Relaxed structures: I41/amd HfSiO4(100) on C2/c Y2SiO5(10-1)

2 cells of HfSiO4(100) on 1 of Y2SiO5(10-1), with [010] along [010]; the film is strained by +4.7% and +2.2% in the plane and −1.8% along its normal. The learned potential PET-MAD placed the film on the substrate, for up to three pairs of terminations. DFT then relaxed up to 6 Å on each side of the interface, with the rest of the substrate held and the rest of the film rigid, and the same atoms of each slab alone.

The strained slab of I41/amd HfSiO4(100) alone (24 Hf, 96 O and 24 Si atoms), relaxed in r2SCAN+rVV10:
144
Lattice="6.704 0 0 0 12.4875 0 0 0 32" pbc="T T F"
O 1.678 0.438 6.812
O 5.031 1.371 6.812
O 1.678 6.682 6.812
O 5.031 7.615 6.812
Si 5.03 0.116 7.839
Si 1.678 1.693 7.839
O 0.465 2.832 7.832
O 2.893 2.83 7.833
O 3.815 5.224 7.834
O 6.244 5.221 7.833
Si 5.031 6.36 7.84
Si 1.678 7.937 7.839
O 0.465 9.076 7.832
O 2.893 9.073 7.833
O 3.815 11.467 7.834
O 6.243 11.465 7.833
Hf 5.031 3.084 7.988
Hf 1.678 4.968 7.988
Hf 5.031 9.328 7.988
Hf 1.678 11.212 7.988
O 1.675 0.633 9.168
O 5.033 1.177 9.168
O 1.675 6.877 9.168
O 5.033 7.421 9.168
O 5.027 3.652 9.976
O 1.681 4.402 9.976
O 5.027 9.896 9.976
O 1.681 10.645 9.976
Hf 1.68 0.118 11.174
Hf 5.029 1.692 11.174
O 2.913 2.145 11.165
O 0.439 2.16 11.168
Si 1.682 3.235 11.163
Si 5.027 4.818 11.163
O 3.796 5.909 11.165
O 6.27 5.894 11.168
Hf 1.679 6.362 11.174
Hf 5.029 7.935 11.174
O 0.439 8.403 11.168
O 2.913 8.389 11.165
Si 1.682 9.479 11.163
Si 5.027 11.062 11.163
O 6.27 12.138 11.168
O 3.796 12.152 11.165
O 5.005 3.699 12.37
O 1.705 4.354 12.37
O 5.005 9.943 12.37
O 1.705 10.598 12.37
O 1.656 0.576 13.194
O 5.051 1.235 13.195
O 1.656 6.82 13.194
O 5.051 7.478 13.195
Si 5.026 0.1 14.391
Si 1.684 1.71 14.39
O 0.462 2.804 14.391
O 2.929 2.787 14.393
Hf 5.036 3.222 14.392
Hf 1.673 4.829 14.391
O 3.78 5.267 14.393
O 6.248 5.251 14.39
Si 5.026 6.344 14.391
Si 1.684 7.954 14.39
O 0.462 9.048 14.391
O 2.929 9.03 14.393
Hf 5.036 9.466 14.392
Hf 1.673 11.072 14.391
O 3.78 11.51 14.393
O 6.248 11.495 14.39
O 1.653 0.578 15.588
O 5.057 1.232 15.588
O 1.653 6.821 15.588
O 5.057 7.476 15.588
O 5.008 3.698 16.412
O 1.699 4.357 16.413
O 5.008 9.942 16.412
O 1.699 10.6 16.413
Hf 1.684 0.1 17.609
Hf 5.025 1.707 17.609
O 0.428 2.145 17.611
O 2.896 2.129 17.608
Si 1.673 3.222 17.608
Si 5.036 4.832 17.608
O 3.814 5.926 17.609
O 6.281 5.909 17.611
Hf 1.684 6.344 17.609
Hf 5.025 7.95 17.609
O 0.428 8.389 17.611
O 2.896 8.373 17.608
Si 1.673 9.465 17.608
Si 5.036 11.076 17.608
O 3.814 12.17 17.609
O 6.281 12.152 17.611
O 5.005 3.699 18.806
O 1.705 4.354 18.806
O 5.005 9.943 18.806
O 1.705 10.598 18.806
O 1.656 0.576 19.63
O 5.051 1.235 19.631
O 1.656 6.82 19.63
O 5.051 7.478 19.631
Si 5.033 0.114 20.837
Si 1.675 1.696 20.837
O 0.446 2.789 20.833
O 2.914 2.777 20.832
Hf 5.031 3.244 20.832
Hf 1.677 4.809 20.831
O 3.793 5.278 20.833
O 6.261 5.264 20.832
Si 5.033 6.358 20.837
Si 1.675 7.94 20.837
O 0.446 9.033 20.833
O 2.914 9.021 20.832
Hf 5.031 9.488 20.832
Hf 1.677 11.052 20.831
O 3.793 11.521 20.833
O 6.261 11.508 20.832
O 1.673 0.53 22.024
O 5.032 1.279 22.025
O 1.673 6.774 22.024
O 5.032 7.523 22.025
O 5.028 3.753 22.838
O 1.678 4.302 22.839
O 5.028 9.997 22.838
O 1.678 10.545 22.839
Hf 5.029 1.854 24.012
Hf 1.68 6.194 24.011
Hf 5.029 8.098 24.012
Hf 1.68 12.437 24.011
O 0.459 2.104 24.175
O 2.892 2.099 24.174
Si 1.678 3.235 24.17
Si 5.031 4.818 24.17
O 3.817 5.956 24.177
O 6.249 5.952 24.175
O 0.459 8.348 24.175
O 2.892 8.343 24.174
Si 1.678 9.479 24.17
Si 5.031 11.062 24.17
O 3.817 12.2 24.177
O 6.249 12.196 24.175
O 5.029 3.57 25.199
O 1.681 4.483 25.2
O 5.029 9.814 25.199
O 1.681 10.727 25.2

The interface (24 Hf, 176 O, 40 Si and 32 Y atoms), relaxed in r2SCAN+rVV10:
272
Lattice="6.704 0 0 0 12.4875 0 0 0 53.76" pbc="T T F"
O 2.984 3.178 7.179
O 0.395 9.418 7.154
O 1.784 0.654 7.316
O 1.585 6.897 7.319
Y 1.71 4.808 7.879
Y 1.655 11.051 7.873
Si 2.59 1.858 8.029
Si 0.768 8.102 8.018
O 6.327 4.35 8.109
O 3.739 10.589 8.11
Y 5.967 2.315 8.823
O 6.143 7.563 8.845
Y 4.083 8.552 8.825
O 3.911 1.316 8.867
O 1.522 2.506 9.144
O 1.824 8.751 9.144
O 6.327 0.091 9.511
O 3.731 6.327 9.511
Y 5.83 5.545 9.915
Y 4.233 11.784 9.919
O 1.383 5.298 10.091
O 1.971 11.54 10.088
O 5.968 3.351 10.705
O 4.085 9.591 10.707
Si 0.605 12.168 10.748
Si 2.751 5.924 10.752
Y 1.646 3.095 11.282
Y 1.706 9.342 11.281
O 3.372 4.613 11.486
O 6.68 10.858 11.478
O 0.918 0.916 11.718
O 2.44 7.162 11.718
O 5.743 5.852 12.236
O 4.314 12.095 12.238
O 3.344 2.121 12.523
O 0.009 8.365 12.523
Y 5.062 3.652 12.714
Y 4.994 9.896 12.714
O 0.649 3.321 13.194
O 2.703 9.565 13.194
Si 3.963 0.807 13.265
Si 6.093 7.051 13.265
Y 0.849 1.166 13.937
Y 2.503 7.409 13.937
O 5.29 1.431 14.009
O 4.766 7.675 14.009
O 2.914 0.32 14.412
O 0.438 6.564 14.412
O 2.914 5.276 14.612
O 0.438 11.52 14.612
O 5.29 4.165 15.014
O 4.766 10.408 15.014
Y 0.849 4.43 15.086
Y 2.503 10.674 15.086
O 0.649 2.274 15.829
Si 3.963 4.789 15.758
O 2.703 8.518 15.829
Si 6.093 11.032 15.758
Y 5.062 1.943 16.309
Y 4.994 8.187 16.309
O 3.344 3.474 16.5
O 0.009 9.718 16.5
O 4.334 6.005 16.751
O 5.722 12.249 16.751
O 0.982 4.715 17.338
O 2.37 10.959 17.338
O 3.361 1.002 17.589
O 6.695 7.246 17.589
Y 1.642 2.533 17.78
Y 1.71 8.777 17.78
O 6.055 2.202 18.26
Si 0.611 5.932 18.331
O 4.001 8.446 18.26
Si 2.741 12.175 18.331
Y 5.855 0.046 19.003
Y 4.201 6.29 19.003
O 1.414 0.312 19.075
O 1.938 6.556 19.075
O 6.266 5.444 19.478
O 3.79 11.688 19.478
O 3.79 4.157 19.678
O 6.266 10.4 19.678
O 1.414 3.046 20.08
O 1.938 9.289 20.08
Y 5.855 3.311 20.153
Y 4.201 9.555 20.153
Si 2.741 3.669 20.824
Si 0.611 9.913 20.824
O 6.055 1.155 20.895
O 4.001 7.399 20.895
Y 1.642 0.824 21.376
Y 1.71 7.068 21.376
O 3.348 2.342 21.579
O 6.696 8.615 21.58
O 2.403 4.904 21.787
O 0.995 11.152 21.787
O 5.665 3.573 22.412
O 4.309 9.829 22.404
O 0.014 6.103 22.491
Y 5.011 7.655 22.843
Y 5.059 1.389 22.893
O 3.284 12.328 22.852
O 0.66 1.211 23.34
Si 6.199 4.806 23.317
O 2.711 7.321 23.312
Si 4.022 10.987 23.489
Y 2.697 5.067 24.029
O 4.944 5.512 24.102
Y 1.06 11.454 24.052
O 5.408 11.608 24.108
O 0.61 4.244 24.355
O 0.448 9.415 24.705
O 3.038 10.456 24.679
O 3.123 3.009 24.834
Y 2.408 8.169 25.225
Y 0.927 2.164 25.256
O 4.765 8.26 25.276
O 5.157 1.54 25.409
O 0.734 0.118 25.843
O 2.974 6.175 25.787
Si 6.219 8.746 25.85
Si 4.212 2.736 26.034
O 0.3 7.393 26.232
Y 5.097 6 26.382
Y 5.403 12.004 26.407
O 5.312 3.819 26.506
O 6.074 9.76 27.133
O 3.238 2.389 27.29
O 3.689 12.363 28.006
O 6.539 5.583 28.208
O 3.639 6.45 28.262
O 6.578 11.923 28.279
O 2.117 10.283 29.13
O 1.23 1.701 29.23
Hf 3.358 2.009 29.241
O 2.04 4.23 29.244
O 1.3 7.853 29.194
Hf 6.655 9.965 29.21
Si 3.368 11.379 29.238
O 5.503 1.747 29.276
Si 3.336 5.235 29.322
Si 0.038 6.797 29.277
O 5.549 7.942 29.303
Si 0.004 0.616 29.376
Hf 6.64 3.805 29.389
O 4.518 4.091 29.398
O 4.529 10.213 29.426
Hf 3.396 8.24 29.467
O 3.277 0.052 30.44
O 0.017 5.726 30.561
O 3.288 6.333 30.587
O 0.03 12.01 30.607
O 3.301 2.533 31.336
O 0.019 9.474 31.315
O 6.698 3.254 31.359
O 3.297 8.768 31.396
Hf 3.319 0.579 32.519
O 5.431 1.035 32.539
Si 3.327 3.678 32.532
O 4.572 4.761 32.546
O 5.439 7.273 32.543
Si 6.689 8.346 32.527
O 2.108 11.033 32.548
O 4.576 11.008 32.53
O 1.216 1.016 32.565
Si 6.684 2.095 32.555
O 2.1 4.778 32.562
Hf 6.69 5.223 32.569
Hf 3.322 6.802 32.587
O 1.209 7.245 32.567
Si 3.331 9.946 32.568
Hf 6.692 11.441 32.556
O 3.306 2.566 33.751
O 0.006 3.221 33.751
O 3.306 8.81 33.751
O 0.006 9.465 33.751
O 3.352 0.101 34.576
O 6.661 5.687 34.575
O 3.352 6.345 34.576
O 6.661 11.931 34.575
Si 6.689 0.577 35.771
O 1.23 1.653 35.773
O 5.467 1.671 35.772
Hf 3.337 2.089 35.772
Hf 6.678 3.695 35.772
O 2.082 4.133 35.773
O 4.549 4.118 35.77
Si 3.327 5.21 35.771
Si 6.689 6.821 35.771
O 1.23 7.897 35.773
O 5.467 7.915 35.772
Hf 3.337 8.333 35.772
Hf 6.678 9.939 35.772
O 2.082 10.377 35.773
O 4.549 10.361 35.77
Si 3.327 11.454 35.771
O 3.358 0.099 36.968
O 6.658 5.688 36.969
O 3.358 6.343 36.968
O 6.658 11.932 36.969
O 3.309 2.565 37.793
O 0 3.223 37.793
O 3.309 8.809 37.793
O 0 9.467 37.793
Hf 3.326 0.573 38.99
O 1.197 0.996 38.988
O 5.434 1.012 38.991
Si 6.679 2.088 38.989
Si 3.337 3.699 38.989
O 2.115 4.793 38.99
O 4.582 4.775 38.991
Hf 6.689 5.211 38.99
Hf 3.326 6.817 38.99
O 1.197 7.24 38.988
O 5.434 7.255 38.991
Si 6.679 8.332 38.989
Si 3.337 9.943 38.989
O 2.115 11.036 38.99
O 4.582 11.019 38.991
Hf 6.689 11.454 38.99
O 3.306 2.566 40.187
O 0.006 3.221 40.186
O 3.306 8.81 40.187
O 0.006 9.465 40.186
O 3.352 0.101 41.011
O 6.661 5.687 41.011
O 3.352 6.345 41.011
O 6.661 11.931 41.011
Si 6.68 0.562 42.218
O 1.215 1.644 42.213
O 5.451 1.655 42.214
Hf 3.332 2.11 42.213
Hf 6.682 3.675 42.212
O 2.094 4.144 42.214
O 4.562 4.131 42.212
Si 3.334 5.224 42.218
Si 6.68 6.806 42.218
O 1.215 7.888 42.213
O 5.451 7.899 42.214
Hf 3.332 8.354 42.213
Hf 6.682 9.919 42.212
O 2.094 10.388 42.214
O 4.562 10.375 42.212
Si 3.334 11.468 42.218
O 3.333 0.146 43.405
O 6.678 5.641 43.405
O 3.333 6.39 43.405
O 6.678 11.884 43.405
O 3.329 2.62 44.219
O 6.683 3.168 44.219
O 3.329 8.864 44.219
O 6.683 9.412 44.219
Hf 3.33 0.721 45.393
Hf 6.685 5.06 45.392
Hf 3.33 6.964 45.393
Hf 6.685 11.304 45.392
O 1.194 0.966 45.554
O 5.464 0.97 45.556
Si 6.683 2.101 45.55
Si 3.332 3.684 45.551
O 2.118 4.823 45.558
O 4.55 4.819 45.556
O 1.194 7.21 45.554
O 5.464 7.214 45.556
Si 6.683 8.345 45.55
Si 3.332 9.928 45.551
O 2.118 11.066 45.558
O 4.55 11.062 45.556
O 3.33 2.437 46.58
O 6.686 3.349 46.581
O 3.33 8.68 46.58
O 6.686 9.593 46.581
